Relaxed structures: LaGaO3/LaAlO3 on NdGaO3(001)

Each layer is strained to the substrate's lattice, and an alloy is one ordered cell. In a superlattice, the layers' middles were held while the interfaces relaxed.

A superlattice of the two layers (Al11Ga13La24O72), relaxed in r2SCAN:
120
Lattice="5.47 0 0 0 5.47 0 0 0 46.0117" pbc="T T T"
O 4.127 1.348 0.177
O 4.132 4.135 0.179
O 0.283 0.006 1.848
La 2.742 0.016 1.852
O 2.447 2.735 1.882
La 5.46 2.748 1.852
O 4.109 1.377 3.545
O 4.099 4.112 3.544
Al 0.01 0.006 3.724
Al 2.728 2.741 3.738
O 1.373 1.365 3.913
O 1.363 4.103 3.912
La 2.737 0.002 5.597
O 5.224 0.002 5.593
La 0 2.737 5.597
O 2.981 2.738 5.596
O 1.367 1.368 7.3
O 1.368 4.103 7.3
Al 0 0 7.463
Al 2.735 2.735 7.463
O 4.102 1.367 7.626
O 4.103 4.102 7.626
O 0.236 0 9.329
La 2.733 0 9.329
La 0.002 2.735 9.329
O 2.499 2.735 9.329
O 4.102 1.367 11.031
O 4.103 4.102 11.031
Al 0 0 11.195
Al 2.735 2.735 11.195
O 1.367 1.368 11.358
O 1.368 4.103 11.358
La 2.737 0 13.06
O 5.234 0 13.06
O 2.971 2.735 13.06
La 5.468 2.735 13.06
O 1.366 1.371 14.758
O 1.369 4.106 14.758
Al 0.003 0.003 14.926
Al 2.732 2.738 14.926
O 4.102 1.37 15.094
O 4.103 4.105 15.094
O 0.251 0.002 16.793
La 2.736 0.009 16.791
La 0 2.744 16.791
O 2.484 2.737 16.793
O 4.119 1.389 18.471
O 4.085 4.124 18.471
Al 5.462 0.012 18.655
Al 2.743 2.747 18.655
O 1.377 1.364 18.846
O 1.358 4.099 18.846
La 2.728 0.049 20.537
O 3.031 2.713 20.522
La 0.009 2.784 20.537
O 5.173 5.448 20.522
O 1.203 1.519 22.239
O 1.529 4.253 22.238
Ga 2.727 2.716 22.481
Ga 0.008 5.451 22.481
O 3.937 1.185 22.729
O 4.266 3.921 22.73
O 0.349 0.033 24.447
La 5.443 2.603 24.443
O 2.385 2.768 24.447
La 2.763 5.337 24.443
O 3.954 1.208 26.126
O 4.251 3.943 26.126
Ga 2.738 2.727 26.406
Ga 5.467 5.462 26.406
O 1.22 1.51 26.683
O 1.515 4.245 26.683
La 2.703 0.113 28.366
O 3.099 2.687 28.366
La 0.032 2.848 28.366
O 5.106 5.422 28.366
O 1.228 1.51 30.044
O 1.507 4.245 30.044
Ga 0 0 30.327
Ga 2.735 2.735 30.327
O 3.963 1.225 30.61
O 4.242 3.96 30.61
O 0.365 0.043 32.287
La 5.438 2.62 32.287
O 2.37 2.778 32.287
La 2.767 5.355 32.287
O 3.963 1.225 33.965
O 4.242 3.96 33.965
Ga 0 0 34.248
Ga 2.735 2.735 34.248
O 1.228 1.51 34.531
O 1.507 4.245 34.531
La 2.703 0.115 36.209
O 3.1 2.692 36.209
La 0.032 2.85 36.209
O 5.105 5.427 36.209
O 1.222 1.512 37.89
O 1.512 4.247 37.889
Ga 2.736 2.73 38.169
Ga 5.468 5.465 38.172
O 3.955 1.213 38.453
O 4.248 3.948 38.453
O 0.357 0.038 40.133
La 5.438 2.606 40.135
O 2.377 2.772 40.131
La 2.763 5.343 40.134
O 3.942 1.194 41.832
O 4.259 3.932 41.833
Ga 2.727 2.721 42.087
Ga 0.002 5.456 42.107
O 1.209 1.515 42.36
O 1.52 4.25 42.363
O 3.068 2.705 44.035
La 2.719 0.068 44.054
La 0.019 2.801 44.055
O 5.141 5.445 44.073
O 1.33 1.361 45.738
O 1.35 4.148 45.741
Al 5.463 0.017 45.969
Ga 2.742 2.754 45.966
